Relaxed surfaces of Sc2CsN18W6Si6 (C2/m)

Miller indices refer to the conventional cell with roughly a = 5.0 Å, b = 8.7 Å, c = 18.7 Å, beta = 95.1°. A slab's termination, or an adsorbate's site, needn't be the most stable one. Unless it was free, the lattice is the bulk crystal's, which may come from another functional.

A (13-1) slab (5 Cs, 90 N, 10 Sc, 30 Si and 30 W atoms), relaxed in r2SCAN with the first 69 atoms held:
165
Lattice="8.7207 0 0 2.9129 18.8923 0 0 0 30.2435" pbc="T T F"
Sc 2.907 0.448 12.614
Sc 5.814 0.448 12.614
Cs 10.177 9.894 12.614
W 1.442 3.19 13.205
W 4.361 3.192 13.226
W 7.28 3.19 13.205
N 2.909 13.186 13.162
N 5.819 13.177 13.168
N 8.729 13.176 13.163
N 4.387 18.012 13.587
N 7.273 18.009 13.551
N 10.159 18.012 13.588
Si 2.908 6.228 13.783
Si 5.816 6.228 13.78
Si 8.719 6.228 13.786
N 4.374 15.493 13.805
N 7.273 15.492 13.789
N 10.17 15.494 13.807
N 2.899 4.52 13.931
N 5.824 4.519 13.929
N 8.72 4.521 13.947
Si 7.274 13.784 13.95
Si 4.365 13.785 13.953
Si 10.178 13.785 13.956
N 2.886 2 14.149
N 5.835 2.001 14.148
N 8.721 2.004 14.185
W 2.912 16.821 14.51
W 5.831 16.823 14.531
W 8.714 16.823 14.531
N 1.454 6.836 14.568
N 4.364 6.827 14.574
N 7.265 6.836 14.573
Sc 1.453 0.672 15.122
Sc 7.267 0.672 15.122
Cs 5.817 10.118 15.122
W 2.92 3.414 15.712
W 5.802 3.414 15.712
W 8.721 3.416 15.733
N 4.369 13.401 15.671
N 7.269 13.41 15.67
N 10.179 13.401 15.676
N 2.913 18.233 16.058
N 5.798 18.236 16.095
N 8.747 18.237 16.095
Si 1.456 6.452 16.287
Si 4.359 6.453 16.294
Si 7.268 6.452 16.291
N 2.913 15.716 16.296
N 5.81 15.718 16.314
N 8.734 15.717 16.313
N 1.463 4.743 16.437
N 7.259 4.744 16.438
N 4.36 4.745 16.454
Si 2.914 14.008 16.457
Si 5.817 14.009 16.464
Si 8.726 14.009 16.46
N 1.475 2.225 16.656
N 4.36 2.228 16.692
N 7.247 2.224 16.656
W 4.354 17.047 17.038
W 7.273 17.045 17.017
W 10.192 17.047 17.039
N 2.904 7.06 17.08
N 5.814 7.06 17.075
N 8.724 7.051 17.081
Sc 2.907 0.896 17.629
Sc 5.814 0.896 17.629
Cs 10.177 10.343 17.629
W 1.451 2.742 8.283
W 4.361 2.714 8.31
W 7.27 2.743 8.283
Si 8.722 5.897 8.645
Cs 5.824 11.658 8.56
Si 2.915 5.9 8.657
Si 5.805 5.901 8.653
N 2.908 4.098 8.79
N 5.813 4.098 8.79
N 8.721 4.09 8.831
N 8.72 1.518 9.109
N 2.882 1.581 9.096
N 5.839 1.582 9.096
N 1.458 6.371 9.593
N 4.36 6.375 9.603
N 7.265 6.371 9.587
Sc 1.514 0.122 10.1
Sc 7.206 0.12 10.099
W 2.921 2.974 10.693
W 5.8 2.977 10.694
W 8.72 2.953 10.702
N 4.38 12.961 10.74
N 7.258 12.973 10.739
N 10.179 12.892 10.784
N 2.913 17.803 10.939
N 5.755 17.838 11.117
N 8.79 17.837 11.115
Si 1.454 6.007 11.263
Si 4.362 6.026 11.275
Si 7.266 6.019 11.262
Si 2.911 13.507 11.339
Si 8.729 13.508 11.34
N 2.91 15.31 11.347
N 1.455 4.273 11.422
N 4.358 4.291 11.443
N 7.269 4.278 11.421
Si 5.817 13.537 11.383
N 5.81 15.332 11.372
N 8.735 15.319 11.363
N 1.479 1.779 11.595
N 7.241 1.78 11.595
N 4.361 1.806 11.666
W 7.276 16.569 11.938
W 4.348 16.571 11.962
W 10.193 16.564 11.961
N 2.901 6.593 12.078
N 5.818 6.584 12.078
N 8.724 6.584 12.076
N 8.732 13.643 18.165
N 2.909 13.653 18.168
N 5.816 13.653 18.165
W 1.441 3.673 18.282
W 4.357 3.668 18.305
W 7.286 3.666 18.281
N 7.273 18.431 18.577
N 4.392 18.457 18.648
N 10.154 18.458 18.648
N 7.275 15.946 18.8
N 4.364 15.959 18.822
N 10.179 15.964 18.822
N 2.898 4.918 18.88
N 5.823 4.905 18.871
N 8.723 4.926 18.896
Si 2.905 6.729 18.903
Si 5.816 6.7 18.861
Si 8.723 6.73 18.904
Si 4.368 14.217 18.982
Si 7.271 14.21 18.969
Si 10.179 14.23 18.98
N 2.843 2.4 19.128
N 5.879 2.399 19.127
N 8.721 2.434 19.305
N 1.454 7.345 19.459
N 4.375 7.263 19.505
N 7.253 7.276 19.503
W 2.913 17.284 19.541
W 5.833 17.26 19.55
W 8.712 17.263 19.55
Sc 1.515 1.224 20.144
Sc 7.207 1.223 20.144
N 7.274 13.862 20.641
N 4.369 13.866 20.656
N 10.176 13.866 20.65
N 2.913 18.719 21.135
N 5.794 18.655 21.147
N 8.751 18.656 21.148
N 2.912 16.147 21.413
N 5.821 16.139 21.453
N 8.725 16.139 21.454
Si 2.911 14.34 21.598
Si 5.829 14.336 21.591
Si 8.718 14.337 21.586
Cs 5.809 8.579 21.683
W 7.273 17.522 21.934
W 4.363 17.494 21.96
W 10.183 17.494 21.961

A (100) slab (5 Cs, 90 N, 10 Sc, 30 Si and 30 W atoms), relaxed in r2SCAN with the first 69 atoms held:
165
Lattice="8.7208 0 0 0 18.8914 0 0 0 30.2428" pbc="T T F"
Cs 0 9.223 12.614
Sc 1.453 18.669 12.614
Sc 7.267 18.669 12.614
N 1.45 5.942 13.16
N 4.36 5.932 13.165
N 7.27 5.942 13.16
W 0 15.925 13.226
W 2.919 15.928 13.205
W 5.802 15.928 13.205
N 0 1.109 13.551
N 2.886 1.106 13.587
N 5.835 1.106 13.587
N 0 3.626 13.789
N 2.897 3.625 13.804
N 5.824 3.625 13.804
Si 1.457 12.889 13.785
Si 4.36 12.889 13.784
Si 7.264 12.889 13.785
N 1.464 14.598 13.932
N 4.36 14.597 13.946
N 7.257 14.598 13.932
Si 0 5.334 13.951
Si 2.903 5.334 13.95
Si 5.817 5.334 13.95
N 1.475 17.117 14.148
N 7.246 17.117 14.148
N 4.36 17.114 14.185
W 1.441 2.296 14.53
W 4.36 2.298 14.509
W 7.279 2.296 14.53
N 0 12.291 14.57
N 2.91 12.282 14.575
N 5.811 12.282 14.575
Cs 4.36 9 15.121
Sc 2.907 18.446 15.121
Sc 5.814 18.446 15.121
N 0 5.709 15.672
N 2.91 5.719 15.668
N 5.811 5.719 15.668
W 1.441 15.705 15.713
W 4.36 15.703 15.734
W 7.279 15.705 15.713
N 1.475 0.884 16.094
N 4.36 0.886 16.058
N 7.246 0.884 16.094
N 1.464 3.402 16.311
N 4.36 3.404 16.297
N 7.257 3.402 16.311
Si 0 12.667 16.292
Si 2.903 12.667 16.292
Si 5.817 12.667 16.292
N 2.897 14.376 16.439
N 5.824 14.376 16.439
Si 1.457 5.111 16.458
Si 4.36 5.111 16.459
Si 7.264 5.111 16.458
N 0 14.374 16.454
N 0 16.891 16.692
N 2.886 16.894 16.656
N 5.835 16.894 16.656
W 0 2.075 17.017
W 2.919 2.073 17.038
W 5.802 2.073 17.038
N 1.45 12.059 17.082
N 4.36 12.069 17.078
N 7.27 12.059 17.082
Cs 0 8.777 17.629
Sc 1.453 18.223 17.629
Sc 7.267 18.223 17.629
W 0 16.401 8.31
W 2.91 16.371 8.284
W 5.81 16.371 8.284
Cs 4.36 7.495 8.575
Si 4.36 13.216 8.639
Si 1.441 13.215 8.658
Si 7.28 13.215 8.658
N 1.451 15.017 8.79
N 4.36 15.024 8.835
N 7.27 15.017 8.79
N 1.48 17.534 9.095
N 7.241 17.534 9.095
N 4.36 17.596 9.109
N 0 12.74 9.612
N 2.902 12.744 9.588
N 5.819 12.744 9.588
Sc 2.846 0.103 10.099
Sc 5.875 0.103 10.099
N 2.921 6.157 10.738
N 5.8 6.157 10.738
W 1.44 16.142 10.694
W 7.281 16.142 10.694
W 4.36 16.16 10.703
N 0 6.211 10.779
N 4.36 1.312 10.941
N 1.518 1.28 11.114
N 7.203 1.28 11.114
Si 1.454 5.609 11.337
Si 7.266 5.609 11.337
Si 0 13.103 11.279
Si 2.908 13.096 11.262
Si 5.813 13.096 11.262
N 1.458 3.798 11.362
N 4.36 3.795 11.354
N 7.262 3.798 11.362
Si 4.36 5.582 11.379
N 0 14.83 11.445
N 2.903 14.838 11.422
N 5.817 14.838 11.422
N 2.881 17.336 11.595
N 5.839 17.336 11.595
N 0 17.312 11.666
W 0 2.556 11.935
W 2.918 2.547 11.962
W 5.803 2.547 11.962
N 1.454 12.523 12.08
N 4.36 12.542 12.077
N 7.267 12.523 12.08
N 1.454 5.478 18.162
N 4.36 5.459 18.166
N 7.267 5.478 18.162
W 0 15.445 18.308
W 2.918 15.454 18.281
W 5.803 15.454 18.281
N 0 0.688 18.576
N 2.881 0.665 18.648
N 5.839 0.665 18.648
N 0 3.171 18.798
N 2.903 3.162 18.821
N 5.817 3.162 18.821
Si 1.454 12.391 18.906
Si 4.36 12.418 18.864
Si 7.266 12.391 18.906
N 1.458 14.203 18.881
N 4.36 14.206 18.889
N 7.262 14.203 18.881
Si 0 4.898 18.964
Si 2.908 4.904 18.981
Si 5.813 4.904 18.981
N 1.518 16.721 19.129
N 7.203 16.721 19.129
N 4.36 16.688 19.302
W 4.36 1.841 19.54
W 1.44 1.859 19.549
W 7.281 1.859 19.549
N 0 11.79 19.464
N 2.921 11.843 19.505
N 5.8 11.843 19.505
Sc 2.846 17.898 20.144
Sc 5.875 17.898 20.144
N 0 5.261 20.631
N 2.902 5.256 20.655
N 5.819 5.256 20.655
N 4.36 0.405 21.134
N 1.48 0.467 21.147
N 7.241 0.467 21.147
N 4.36 2.976 21.408
N 1.451 2.984 21.452
N 7.27 2.984 21.452
Si 1.441 4.785 21.585
Si 4.36 4.784 21.603
Si 7.28 4.785 21.585
Cs 4.36 10.505 21.668
W 0 1.6 21.933
W 2.91 1.63 21.959
W 5.81 1.63 21.959

A (13-2) slab (5 Cs, 90 N, 10 Sc, 30 Si and 30 W atoms), relaxed in r2SCAN with the first 66 atoms held:
165
Lattice="8.7207 0 0 -1.4475 19.2801 0 0 0 29.5381" pbc="T T F"
N 0 5.308 12.541
N 2.899 5.305 12.525
N 5.824 5.304 12.523
N 1.454 7.684 12.855
N 4.364 7.676 12.862
N 7.265 7.685 12.86
N 0.027 19.187 12.887
N 2.913 19.178 12.851
N 5.798 19.186 12.887
Cs 5.817 11.011 12.978
N 0 2.844 13.104
N 2.886 2.835 13.068
N 5.835 2.836 13.068
N 1.459 14.338 13.1
N 4.369 14.336 13.095
N 7.269 14.345 13.093
N 0.014 16.717 13.43
N 2.913 16.714 13.414
N 5.81 16.718 13.432
Si 0.005 15.042 13.799
Si 2.914 15.041 13.796
Si 5.817 15.043 13.802
W 1.471 18.13 13.977
W 4.354 18.13 13.977
W 7.273 18.125 13.956
Sc 1.453 1.645 14.206
Sc 7.267 1.645 14.206
W 2.92 4.44 14.435
W 5.802 4.44 14.435
W 0 4.445 14.456
Si 1.456 7.527 14.61
Si 4.359 7.528 14.616
Si 7.268 7.528 14.613
N 1.463 5.852 14.98
N 4.36 5.856 14.998
N 7.259 5.853 14.982
N 0 0.446 15.308
N 2.885 0.454 15.344
N 5.834 0.455 15.344
N 0.004 8.224 15.319
N 2.904 8.234 15.317
N 5.814 8.232 15.312
Cs 1.456 11.559 15.435
N 1.475 3.384 15.525
N 7.247 3.383 15.525
N 2.909 14.894 15.55
N 4.36 3.392 15.561
N 0.008 14.885 15.552
N 5.819 14.886 15.557
N 1.449 17.266 15.889
N 4.374 17.265 15.887
N 7.273 17.262 15.871
Si 1.457 15.591 16.259
Si 4.365 15.59 16.256
Si 7.274 15.59 16.253
W -0.007 18.678 16.434
W 2.912 18.674 16.413
W 5.831 18.678 16.434
Sc 2.907 2.193 16.663
Sc 5.814 2.193 16.663
W 1.442 4.989 16.892
W 4.361 4.993 16.913
W 7.28 4.988 16.892
Si -0.001 8.077 17.073
Si 2.908 8.076 17.07
Si 5.816 8.075 17.067
N 0.001 1.804 8.241
Cs 1.469 12.164 8.777
Sc 1.451 0.411 9.339
Sc 7.269 0.408 9.338
W 0 3.101 9.526
Si 4.36 6.495 9.46
W 3.011 3.342 9.633
W 5.71 3.342 9.632
Si 1.381 6.428 9.618
Si 7.339 6.428 9.623
N 1.469 4.665 9.844
N 7.252 4.666 9.842
N 4.361 4.765 10.105
N 7.274 18.637 10.283
N 2.868 7.068 10.38
N 5.854 7.069 10.384
N 1.392 18.675 10.428
N 4.433 18.674 10.427
N -0.001 7.086 10.494
N 1.509 2.224 10.597
N 7.212 2.224 10.596
N 4.361 2.24 10.666
N 0.02 13.788 10.722
N 2.898 13.798 10.72
N 5.819 13.73 10.773
N 1.448 16.219 11.045
N 4.379 16.205 11.038
N 7.27 16.202 11.019
Si 7.272 14.406 11.249
Si 1.457 14.441 11.286
Si 4.368 14.406 11.251
W 2.915 17.526 11.44
W -0.005 17.524 11.475
W 5.825 17.515 11.474
Sc 2.909 1.032 11.77
Sc 5.813 1.03 11.769
W 1.432 3.891 11.973
W 4.36 3.902 12.021
W 7.29 3.89 11.973
Si 2.9 7.001 12.11
Si 5.82 6.991 12.111
Si 0.002 7.007 12.187
N 0.005 6.378 17.433
N 2.885 6.379 17.405
N 5.832 6.376 17.408
N 1.46 8.802 17.64
N 7.266 8.765 17.674
N 1.484 0.995 17.838
N 4.36 0.981 17.781
N 7.236 0.992 17.836
N 4.358 8.66 17.758
N 2.898 3.963 18.012
N 5.823 3.96 18.007
N 1.457 15.457 17.989
N 4.367 15.454 17.991
N 7.273 15.471 17.988
N 0.002 3.96 18.068
N 0.007 17.822 18.337
N 2.912 17.81 18.319
N 5.818 17.823 18.337
Si 0.005 16.11 18.72
Si 2.912 16.109 18.709
Si 5.821 16.115 18.715
W 1.47 19.203 18.893
W 4.354 19.203 18.893
W 7.274 19.226 18.873
Sc 1.547 2.848 19.331
Sc 7.173 2.843 19.322
W 0.003 5.583 19.397
W 2.797 5.696 19.358
W 5.937 5.703 19.371
Si 1.457 8.816 19.452
Si 7.272 8.798 19.513
Si 4.364 8.642 19.61
N 1.467 7.026 19.698
N 7.26 7.011 19.719
N 4.356 6.73 20.027
N 2.918 9.33 20.099
N 5.797 9.34 20.079
N 0.016 9.38 20.063
N 0 1.542 20.295
N 2.9 1.478 20.323
N 5.819 1.477 20.32
N 7.185 4.593 20.349
Cs 4.581 12.043 20.332
N 1.54 4.611 20.361
N 2.915 15.947 20.412
N 5.814 15.946 20.421
N 0.008 15.96 20.425
N 1.462 18.298 20.921
N 4.366 18.3 20.915
N 7.27 18.301 20.873
W 4.36 0.441 21.24
W 1.445 0.42 21.261
W 7.275 0.422 21.26
Si 1.467 16.538 21.284
Si 4.36 16.541 21.296
Si 7.271 16.543 21.291
Cs 1.186 8.185 22.621

A (13-2) slab (5 Cs, 90 N, 10 Sc, 30 Si and 30 W atoms), relaxed in r2SCAN with the first 80 atoms held:
165
Lattice="8.7207 0 0 -1.4475 19.2801 0 0 0 30.6641" pbc="T T F"
Si 0.005 15.042 12.468
Si 2.914 15.041 12.465
Si 5.817 15.043 12.471
W 1.471 18.13 12.646
W 4.354 18.13 12.646
W 7.273 18.125 12.625
Sc 1.453 1.645 12.875
Sc 7.267 1.645 12.875
W 0 4.445 13.125
W 2.92 4.44 13.104
W 5.802 4.44 13.104
Si 1.456 7.527 13.279
Si 4.359 7.528 13.285
Si 7.268 7.528 13.282
N 1.463 5.852 13.649
N 4.36 5.856 13.667
N 7.259 5.853 13.651
N 0 0.446 13.977
N 2.885 0.454 14.013
N 5.834 0.455 14.013
N 0.004 8.224 13.988
N 2.904 8.234 13.986
N 5.814 8.232 13.981
Cs 1.456 11.559 14.104
N 1.475 3.384 14.194
N 4.36 3.392 14.23
N 7.247 3.383 14.194
N 0.008 14.885 14.221
N 2.909 14.894 14.219
N 5.819 14.886 14.226
N 7.273 17.262 14.54
N 1.449 17.266 14.558
N 4.374 17.265 14.556
Si 1.457 15.591 14.928
Si 4.365 15.59 14.925
Si 7.274 15.59 14.922
W -0.007 18.678 15.103
W 2.912 18.674 15.082
W 5.831 18.678 15.103
Sc 2.907 2.193 15.332
Sc 5.814 2.193 15.332
W 1.442 4.989 15.561
W 4.361 4.993 15.582
W 7.28 4.988 15.561
Si -0.001 8.077 15.742
Si 2.908 8.076 15.739
Si 5.816 8.075 15.736
N 0 6.405 16.124
N 2.899 6.401 16.108
N 5.824 6.401 16.106
N 4.36 0.994 16.434
N 1.454 8.781 16.438
N 4.364 8.773 16.445
N 7.265 8.782 16.443
N 1.474 1.003 16.47
N 7.246 1.003 16.47
Cs 5.817 12.107 16.561
N 0 3.94 16.687
N 2.886 3.932 16.651
N 5.835 3.932 16.651
N 1.459 15.434 16.683
N 4.369 15.433 16.678
N 7.269 15.442 16.676
N 0.014 17.814 17.013
N 2.913 17.81 16.997
N 5.81 17.814 17.015
Si 0.005 16.139 17.382
Si 2.914 16.138 17.379
Si 5.817 16.139 17.385
W 7.273 19.222 17.539
W 1.471 19.226 17.56
W 4.354 19.227 17.56
Sc 1.453 2.742 17.789
Sc 7.267 2.742 17.789
W 0 5.541 18.039
W 2.919 5.537 18.018
W 5.802 5.537 18.018
Si 1.456 8.624 18.193
Si 4.359 8.625 18.199
Si 7.268 8.624 18.196
Si 4.363 6.516 8.246
W 0 3.315 8.313
W 2.91 3.34 8.282
W 5.812 3.339 8.283
Si 1.447 6.518 8.251
Si 7.272 6.518 8.252
N 4.361 4.748 8.637
N 1.452 4.75 8.601
N 7.269 4.75 8.602
N 0 7.109 9.115
N 2.905 7.104 9.104
N 5.817 7.108 9.109
N 1.479 2.3 9.243
N 7.242 2.3 9.244
N 4.36 2.239 9.264
Cs 5.826 12.923 9.829
Sc 2.848 0.987 10.434
Sc 5.871 0.988 10.435
W 1.44 3.893 10.642
W 7.281 3.894 10.643
W 4.36 3.875 10.654
Si 0 6.997 10.824
Si 2.907 6.989 10.815
Si 5.815 6.989 10.819
N 0.001 5.293 11.21
N 2.905 5.277 11.191
N 5.815 5.276 11.192
N 2.912 19.212 11.448
N 1.457 7.646 11.545
N 4.359 7.633 11.546
N 7.266 7.642 11.546
N 0.071 19.259 11.609
N 5.754 19.259 11.61
N 2.883 2.831 11.694
N 5.838 2.831 11.694
N 0 2.865 11.761
N 4.372 14.415 11.89
N 7.266 14.425 11.89
N 1.458 14.378 11.951
N 0.013 16.818 12.211
N 2.911 16.81 12.196
N 5.812 16.819 12.215
N 1.461 6.848 18.478
N 7.264 6.847 18.465
N 4.356 6.854 18.477
N 5.815 9.298 18.716
N 0.006 9.19 18.82
N 2.901 9.198 18.822
N 0.002 1.522 18.903
N 2.882 1.55 18.969
N 5.837 1.554 18.97
N 1.519 4.41 19.069
N 7.202 4.406 19.058
N 0.003 16.016 19.119
N 2.919 16.026 19.12
N 5.816 16 19.129
N 4.361 4.449 19.218
N 1.457 18.38 19.469
N 4.372 18.39 19.472
N 7.269 18.373 19.451
Si 1.459 16.672 19.847
Si 7.28 16.688 19.839
Si 4.359 16.699 19.851
W 1.44 0.485 20.021
W 4.359 0.502 20.011
W 7.282 0.494 20.022
Sc 2.857 3.365 20.221
Sc 5.872 3.38 20.226
Cs 5.764 13.477 21.234
Cs 1.375 8.213 21.321
N 1.48 2.071 21.431
N 4.361 2.131 21.407
N 7.242 2.075 21.431
N 7.266 16.51 21.543
N 1.456 16.53 21.551
N 4.376 16.514 21.556
N 2.917 18.89 22.012
N 5.821 18.898 22.038
N 0.001 18.887 22.056
W 0.003 1.047 22.354
W 2.911 1.016 22.384
W 5.808 1.023 22.382
Si 0.004 17.114 22.428
Si 2.906 17.117 22.444
Si 5.829 17.138 22.464

A (130) slab (5 Cs, 90 N, 10 Sc, 30 Si and 30 W atoms), relaxed in r2SCAN with the first 69 atoms held:
165
Lattice="8.7207 0 0 -1.4475 18.8358 0 0 0 29.9826" pbc="T T F"
W 1.442 2.639 12.406
W 4.361 2.638 12.428
W 7.28 2.638 12.406
Cs 1.456 9.362 12.714
W 1.471 16.085 13.021
W 4.354 16.086 13.021
W 7.273 16.087 13
N 0 1.333 13.22
N 2.886 1.334 13.183
N 5.835 1.335 13.183
N 0 3.859 13.319
N 2.899 3.86 13.303
N 5.824 3.86 13.301
Si -0.001 5.573 13.387
Si 2.908 5.573 13.384
Si 5.816 5.573 13.381
N 0.008 12.542 13.694
N 5.819 12.542 13.7
N 2.909 12.551 13.695
Sc 0.006 18.724 13.971
Sc 5.82 18.724 13.971
N 1.454 6.071 14.243
N 4.364 6.061 14.247
N 7.265 6.071 14.248
Si 1.457 13.039 14.561
Si 4.365 13.039 14.558
Si 7.275 13.04 14.555
N 1.449 14.753 14.641
N 4.374 14.753 14.639
N 7.274 14.754 14.623
N 7.273 17.279 14.722
N 1.438 17.278 14.759
N 4.387 17.278 14.759
W 0 2.526 14.943
W 2.92 2.527 14.921
W 5.802 2.527 14.921
Cs 5.817 9.25 15.229
W -0.007 15.974 15.536
W 2.912 15.975 15.515
W 5.831 15.974 15.536
N 1.475 1.223 15.698
N 4.36 1.221 15.735
N 7.247 1.222 15.698
N 1.463 3.748 15.816
N 4.36 3.747 15.834
N 7.26 3.748 15.818
Si 1.456 5.461 15.896
Si 4.359 5.461 15.902
Si 7.268 5.461 15.899
N 1.459 12.43 16.215
N 4.369 12.43 16.209
N 7.269 12.439 16.21
Sc 1.459 18.612 16.486
Sc 4.366 18.612 16.486
N 0.004 5.95 16.762
N 2.904 5.959 16.763
N 5.814 5.959 16.758
Si 0.005 12.928 17.073
Si 2.914 12.928 17.07
Si 5.817 12.928 17.076
N 2.913 14.642 17.138
N 0.014 14.641 17.154
N 5.81 14.641 17.156
N 2.913 17.168 17.237
N 0.027 17.167 17.274
N 5.798 17.166 17.274
W 1.442 2.415 17.436
W 7.28 2.415 17.436
W 4.361 2.414 17.458
Cs 7.245 11.128 6.859
N -0.002 1.61 8.269
N -0.016 12.725 8.803
N 5.839 12.737 8.8
N 2.912 12.757 8.794
Sc 0.002 18.809 8.949
Sc 5.823 18.809 8.95
Si 1.448 13.196 9.446
Si 4.374 13.198 9.451
Si 7.273 13.234 9.495
N 7.273 17.546 9.589
N 1.452 14.992 9.699
N 4.372 14.998 9.695
N 7.272 15.012 9.682
N 1.389 17.54 9.732
N 4.436 17.542 9.733
W 0.001 2.525 9.856
W 3.012 2.711 9.998
W 5.71 2.714 9.999
W 2.912 16.159 10.405
W -0.001 16.157 10.45
W 5.825 16.156 10.451
N 1.506 1.386 10.647
N 7.215 1.387 10.647
N 1.477 3.932 10.598
N 7.249 3.94 10.583
N 4.361 1.375 10.7
Si 1.435 5.723 10.742
Si 4.361 5.846 10.733
N 4.359 4.004 10.751
Si 7.288 5.727 10.769
N 1.456 12.647 11.247
N 4.366 12.667 11.239
N 7.274 12.683 11.256
Sc 1.459 18.761 11.459
Sc 4.366 18.762 11.459
N 0.004 6.123 11.769
N 5.837 6.135 11.754
N 2.883 6.151 11.758
Si 0.008 13.13 12.014
Si 2.914 13.13 11.999
Si 5.814 13.118 12.014
N 0.018 14.888 12.131
N 2.91 14.892 12.105
N 5.809 14.885 12.132
N 0.019 17.379 12.245
N 2.912 17.363 12.19
N 5.806 17.379 12.246
W 1.471 15.848 18.041
W 4.354 15.851 18.041
W 7.272 15.868 18.026
N 0 1.126 18.287
N 2.907 1.143 18.256
N 5.815 1.143 18.256
N 0.001 3.644 18.325
N 2.92 3.633 18.343
N 5.802 3.634 18.34
Si 0.001 5.404 18.428
Si 2.887 5.393 18.421
Si 5.833 5.392 18.425
N 0.006 12.32 18.679
N 2.915 12.328 18.672
N 5.817 12.316 18.677
N 1.454 5.893 19.197
N 4.36 5.9 19.18
N 7.266 5.896 19.194
Sc 0.081 18.524 19.185
Sc 5.743 18.525 19.187
Si 1.464 12.647 19.682
Si 4.361 12.661 19.653
Si 7.274 12.651 19.685
N 7.272 14.468 19.718
N 1.459 14.456 19.763
N 4.367 14.452 19.775
N 1.451 16.985 19.817
N 4.373 16.985 19.818
N 7.273 17.046 19.807
W 0.002 2.383 19.989
W 2.767 2.379 20.068
W 5.959 2.386 20.07
W 2.913 15.748 20.441
W 0 15.72 20.456
W 5.826 15.721 20.459
N 1.517 1.101 20.649
N 7.207 1.103 20.649
N 7.233 3.644 20.746
N 1.492 3.638 20.752
Si 4.359 5.973 20.917
Si 1.443 5.399 20.969
Si 7.278 5.413 20.968
Cs 0.34 8.834 20.973
N 4.362 2.468 21.089
N 0.002 5.912 21.616
N 2.902 5.932 21.638
N 5.808 5.905 21.642
Cs 4.364 4.079 23.702

A (13-2) slab (5 Cs, 90 N, 10 Sc, 30 Si and 30 W atoms), relaxed in r2SCAN with the first 53 atoms held:
165
Lattice="8.7207 0 0 -1.4475 19.2801 0 0 0 28.6652" pbc="T T F"
N 1.449 15.073 12.33
N 4.374 15.072 12.328
N 7.274 15.069 12.312
Si 1.457 13.398 12.7
Si 4.365 13.397 12.697
Si 7.275 13.397 12.694
W -0.007 16.485 12.875
W 2.912 16.481 12.854
W 5.831 16.485 12.875
Sc 2.907 0 13.104
Sc 5.814 0 13.104
W 1.442 2.795 13.333
W 7.28 2.795 13.333
W 4.361 2.8 13.354
Si -0.001 5.884 13.514
Si 2.908 5.883 13.511
Si 5.816 5.882 13.508
N 0 4.211 13.896
N 2.899 4.208 13.88
N 5.824 4.207 13.878
N 1.454 6.587 14.21
N 4.364 6.58 14.217
N 7.265 6.589 14.215
N 0.027 18.09 14.242
N 2.913 18.081 14.206
N 5.798 18.089 14.242
Cs 5.817 9.914 14.333
N 2.886 1.738 14.423
N 5.835 1.739 14.423
N 4.369 13.24 14.45
N 7.269 13.249 14.448
N 0 1.747 14.459
N 1.459 13.241 14.455
N 0.014 15.62 14.785
N 2.913 15.617 14.769
N 5.81 15.621 14.787
Si 0.005 13.945 15.154
Si 2.914 13.945 15.151
Si 5.817 13.946 15.157
W 1.471 17.033 15.332
W 4.354 17.033 15.332
W 7.273 17.029 15.311
Sc 1.453 0.548 15.561
Sc 7.267 0.548 15.561
W 0 3.348 15.811
W 2.92 3.343 15.79
W 5.802 3.344 15.79
Si 1.456 6.431 15.965
Si 4.359 6.432 15.971
Si 7.268 6.431 15.968
N 1.463 4.756 16.336
N 7.26 4.756 16.337
N 4.36 4.76 16.353
Cs 5.803 10.833 7.506
Sc 1.72 17.973 8.376
W 1.417 1.724 8.501
W 4.358 1.736 8.497
W 7.257 1.769 8.495
Si -0.015 4.906 8.47
Si 2.906 4.9 8.477
Si 5.806 4.922 8.486
N 2.881 3.128 8.83
N 5.804 3.167 8.839
N -0.007 3.152 8.898
N 1.45 5.501 9.336
N 4.349 5.497 9.349
N 7.258 5.51 9.346
N 0.184 17.039 9.297
N 5.785 0.705 9.412
N 2.929 16.892 9.365
N 5.828 16.856 9.384
N -0.037 0.647 9.481
N 2.874 0.616 9.459
N 1.463 12.083 9.73
N 4.381 12.053 9.739
N 7.272 12.07 9.727
N 0.017 14.548 9.889
N 2.923 14.5 9.943
N 5.84 14.468 10.015
Si 2.925 12.736 10.22
Si 0.007 12.762 10.199
Si 5.824 12.707 10.292
W 7.248 15.811 10.304
W 1.503 15.837 10.37
W 4.366 15.837 10.356
Sc 5.646 18.582 10.384
Sc -0.051 18.646 10.622
Cs 1.364 9.43 10.833
W -0.017 2.245 10.895
W 2.912 2.245 10.86
W 5.789 2.271 10.876
Si 1.45 5.339 11.045
Si 4.354 5.358 11.055
Si 7.261 5.358 11.051
N 1.45 3.636 11.422
N 4.35 3.654 11.441
N 7.257 3.651 11.429
N 7.245 17.466 11.697
N 0 6.005 11.771
N 2.897 6.011 11.771
N 5.809 6.011 11.774
N 1.424 17.524 11.801
N 4.391 17.513 11.773
N 1.47 1.195 11.945
N 7.222 1.197 11.926
N 4.358 1.207 11.987
N 0.005 12.737 12.061
N 2.913 12.724 12.081
N 5.821 12.69 12.12
N 5.813 7.138 16.545
N 0 7.104 16.584
N 2.907 7.091 16.604
N 1.443 18.633 16.72
N 4.412 18.632 16.739
N 7.275 18.622 16.678
N 1.489 2.304 16.864
N 7.242 2.315 16.892
N 0.016 13.818 16.895
N 2.913 13.823 16.894
N 5.825 13.818 16.891
N 4.388 2.362 16.968
N 1.463 16.193 17.243
N 4.377 16.177 17.236
N 7.284 16.174 17.225
Si 1.463 14.49 17.62
Si 4.373 14.47 17.615
Si 7.279 14.47 17.61
Cs 1.549 10.399 17.833
W 0.001 17.583 17.805
W 2.93 17.583 17.77
W 5.844 17.558 17.79
Sc 2.963 1.182 18.043
Sc 5.988 1.247 18.281
W 1.41 3.991 18.296
W 7.268 3.992 18.31
W 4.386 4.017 18.361
Si -0.012 7.093 18.445
Si 5.81 7.121 18.373
Si 2.906 7.066 18.466
N 5.794 5.36 18.65
N -0.01 5.329 18.722
N 2.896 5.28 18.776
N 1.45 7.746 18.936
N 4.362 7.758 18.938
N 7.252 7.776 18.926
N 0.039 19.212 19.207
N 2.95 19.182 19.184
N -0.016 2.937 19.301
N 5.806 2.972 19.282
N 1.463 14.327 19.329
N 4.375 14.318 19.319
N 7.284 14.331 19.317
N 5.848 19.124 19.253
N 2.729 2.79 19.368
N 0.032 16.701 19.836
N 2.92 16.677 19.767
N 5.83 16.661 19.826
Si 0.007 14.929 20.188
Si 2.928 14.922 20.195
Si 5.828 14.907 20.18
W 1.495 18.104 20.165
W 4.376 18.059 20.17
W 7.276 18.092 20.168
Sc 1.193 1.856 20.289
Cs 5.831 8.995 21.159
